Monoclinic Au2MnF6 from first principles

Au2MnF6 was built from Ag2MnF6 (C2/m; itself a constructed crystal) by replacing Ag by Au.

We optimised the atoms and lattice with plane-wave PBEsol in our DFT code, keeping the symmetry. For comparison we relaxed it with the machine-learned potential PET-OMat-S.

Computing times, on virtual CPUs of a shared AMD EPYC server
Method | k-points | One run
PBEsol (our DFT code) | 6×6×6 | 76 s on 1 CPU
r2SCAN (Quantum ESPRESSO) | 6×6×6 | not given
MGGAC (VASP) | 6×6×6 | not given
HSE06 (our DFT code) | 6×6×6 | 83 s on 8 CPUs
HSE06 (VASP) | 4×4×4 | not given
PET-OMat-S | n/a | under 1 s on 1 CPU
PBEsol+DMFT (w2dynamics) | 8×6×6 | not given
One run is the wall time to compute the 9-atom cell from scratch, at fixed geometry with those k-points, plus any analysis of its bands, orbitals and charges, which differs between methods. DMFT's k-points and times are for primitive cells, which can have fewer atoms, and one run covers its bands and all the iterations of its loop.

The cell's proportions changed by 39% as it relaxed. PBEsol often misses the gap of magnetic compounds like this one. The formation energy's elemental references include antiferromagnetic fcc Mn. The density of states is a broadened average over interpolated bands, and can be 20% or more from the value at the Fermi level itself. Bulk Au2MnF6 was computed with parallel spins. At its relaxed geometry under PBEsol, the lower of two antiparallel starts ends within 15 meV per magnetic atom, so the true order is left open.

{"space_group": "C2/m (No. 12)", "abc_angstrom": [6.143, 9.87, 4.858], "angles": [90, 109.18, 90], "sites": [["F", "4i", 0.2296, 0, 0.3567], ["F", "8j", 0.3471, 0.3633, 0.2337], ["Mn", "2c", 0, 0, 0.5], ["Au", "4g", 0, 0.3631, 0]]}

Property | Method and value
Formation energy (eV/atom) | PBEsol gives −1.424
Spin moment per atom (μB) | PBEsol gives 0.33
Volume per atom (Å³) | PBEsol gives 15.46, PET-OMat-S gives 16.32
Density of states at E_F (states/eV per atom) | PBEsol gives 0.15
Highest phonon at Γ (cm⁻¹) | PBEsol gives 671, PET-OMat-S gives 642

It has no band gap in PBEsol. Dynamical mean-field theory (PBEsol+DMFT in w2dynamics; U = 6.8 eV and J = 0.76 eV on Mn d; a static U of 12 eV on F p) describes the paramagnet at 600 K. Such results depend on U and J, and some true Mott insulators stay metals. The paramagnet is a metal whose carriers scatter off the localised d electrons of Mn, so no mass enhancement is given. It has unscreened d moments of up to 3.8 μB.

At 0 K, PBEsol finds almost no stiffness against one strain.